Relaxed structures: I-4 ZnIn2Se4(100) on I4/mmm Ba2ZnN2(001)

1 cell of ZnIn2Se4(100) on 4 of Ba2ZnN2(001), with [010] along [1-10]; the film is strained by +2.8% and +1.6% in the plane and −2.4% along its normal. The learned potential PET-MAD placed the film on the substrate, for up to three pairs of terminations. DFT then relaxed up to 6 Å on each side of the interface, with the rest of the substrate held and the rest of the film rigid, and the same atoms of each slab alone.

The strained slab of I-4 ZnIn2Se4(100) alone (16 In, 32 Se and 8 Zn atoms), relaxed in r2SCAN+rVV10:
56
Lattice="4.1458 4.1458 0 -8.2916 8.2916 0 0 0 35.84" pbc="T T F"
Se 0.15 4.063 6.509
Se -0.029 8.307 6.554
In -2.034 4.221 7.837
Zn -1.356 8.199 8.447
In 1.576 4.291 8.526
Se -6.09 6.267 9.338
Se -6.121 10.232 9.455
Se -1.93 2.259 9.742
Se -1.793 6.179 9.651
Zn 0.188 2.027 10.955
In -4.024 6.253 10.951
In -3.983 10.371 10.966
Se 0.15 4.21 12.151
Se 0.063 8.147 12.281
Se -7.976 8.384 12.429
Se -4.085 8.295 12.552
In 2.209 4.168 13.736
Zn -1.918 8.278 13.739
In -1.923 4.15 13.751
Se -6.078 6.287 14.936
Se -6.149 10.221 15.063
Se -1.757 6.311 15.214
Se -2.012 2.076 15.336
Zn 0.155 2.059 16.523
In -4.01 6.241 16.521
In -3.996 10.369 16.535
Se 0.14 4.214 17.721
Se 0.069 8.148 17.847
Se -7.976 8.384 17.998
Se -4.085 8.295 18.121
In -1.923 4.15 19.32
In 2.209 4.168 19.305
Zn -1.918 8.278 19.308
Se -6.078 6.287 20.506
Se -6.149 10.221 20.632
Se -1.757 6.311 20.783
Se -2.012 2.076 20.905
Zn 0.155 2.059 22.093
In -4.01 6.241 22.09
In -3.996 10.369 22.105
Se 0.14 4.214 23.29
Se 0.069 8.148 23.417
Se -7.976 8.384 23.568
Se -4.085 8.295 23.69
In -1.926 4.133 24.888
In 2.195 4.171 24.875
Zn -1.888 8.265 24.868
Se -2.102 10.376 26.1
Se -6.049 10.245 26.205
Se -1.778 6.289 26.38
Se -1.985 2.084 26.501
In -4.122 6.863 27.311
Zn 0.218 1.519 27.406
In -4.07 10.473 27.987
Se 0.148 0.173 29.288
Se -3.932 8.289 29.335
